Relaxed structures: NiAl(110) on Sr-ended SrZrO3(101) (orthorhombic perovskite structure)

The metal film is strained to fit the substrate, and the learned potential PET-MAD placed it. DFT then relaxed the substrate's upper half and the film's two nearest planes, with the rest of the film rigid.

The substrate's slab alone (24 O, 8 Sr and 8 Zr atoms), relaxed in r2SCAN+rVV10:
40
Lattice="0 -8.1875 0 8.2028 0 0 0 0 26.2399" pbc="T T F"
O 4.224 -6.146 5.5
O 2.16 -3.95 5.731
O 8.1 -2.052 5.691
O 2.164 -0.163 5.724
Zr 4.196 -8.124 5.964
Zr 4.192 -4.167 5.963
Zr 0.12 -4.082 5.985
Zr 0.126 -0.016 5.985
O 4.343 -2.051 6.148
O 0.217 -6.143 6.199
O 6.255 -8.082 6.282
O 6.255 -4.208 6.286
Sr 2.253 -2.051 7.576
Sr 6.393 -2.047 7.815
O 3.889 -7.863 7.914
O 3.889 -4.418 7.914
O 0.383 -3.769 7.916
O 0.383 -0.325 7.916
Sr 6.082 -6.141 8.014
Sr 2.035 -6.141 8.07
O 7.948 -6.14 9.675
O 3.722 -2.046 9.722
O 6.225 -3.711 9.775
O 6.225 -0.382 9.774
Zr 4.165 -8.186 10.015
Zr 0.083 -4.069 10.03
Zr 4.166 -4.094 10.015
Zr 0.083 -0.024 10.031
O 2.116 -7.762 10.214
O 4.606 -6.14 10.169
O 2.116 -4.516 10.215
O 0.362 -2.046 10.442
Sr 2.435 -2.047 11.838
Sr 6.214 -2.046 11.777
Sr 6.317 -6.14 11.894
O 8.085 -7.814 12.032
Sr 1.788 -6.14 11.982
O 8.084 -4.464 12.033
O 4.311 -3.724 12.006
O 4.31 -0.369 12.006

The strained film alone (24 Al and 24 Ni atoms), relaxed in r2SCAN+rVV10:
48
Lattice="0 -8.1875 0 8.2028 0 0 0 0 26.2399" pbc="T T F"
Al 1.207 -7.535 14.078
Al 3.941 -7.535 14.078
Al 6.676 -7.535 14.078
Al 1.207 -3.441 14.078
Al 3.941 -3.441 14.078
Al 6.676 -3.441 14.078
Ni 2.574 -5.488 14.268
Ni 5.308 -5.488 14.268
Ni 8.043 -5.488 14.268
Ni 2.574 -1.395 14.268
Ni 5.308 -1.395 14.268
Ni 8.043 -1.395 14.268
Ni 2.574 -7.537 16.241
Ni 5.309 -7.537 16.241
Ni 8.043 -7.537 16.241
Al 1.207 -5.49 16.221
Al 3.941 -5.49 16.221
Al 6.676 -5.49 16.221
Ni 2.574 -3.443 16.241
Ni 5.309 -3.443 16.241
Ni 8.043 -3.443 16.241
Al 1.207 -1.396 16.221
Al 3.941 -1.396 16.221
Al 6.676 -1.396 16.221
Al 1.207 -7.537 18.276
Al 3.942 -7.537 18.276
Al 6.676 -7.537 18.276
Ni 2.575 -5.491 18.276
Ni 5.309 -5.491 18.276
Ni 8.043 -5.491 18.276
Al 1.207 -3.444 18.276
Al 3.942 -3.444 18.276
Al 6.676 -3.444 18.276
Ni 2.575 -1.397 18.276
Ni 5.309 -1.397 18.276
Ni 8.043 -1.397 18.276
Ni 2.575 -7.537 20.296
Ni 5.309 -7.537 20.296
Ni 8.043 -7.537 20.296
Al 1.207 -5.491 20.296
Al 3.942 -5.491 20.296
Al 6.676 -5.491 20.296
Ni 2.575 -3.444 20.296
Ni 5.309 -3.444 20.296
Ni 8.043 -3.444 20.296
Al 1.207 -1.397 20.296
Al 3.942 -1.397 20.296
Al 6.676 -1.397 20.296
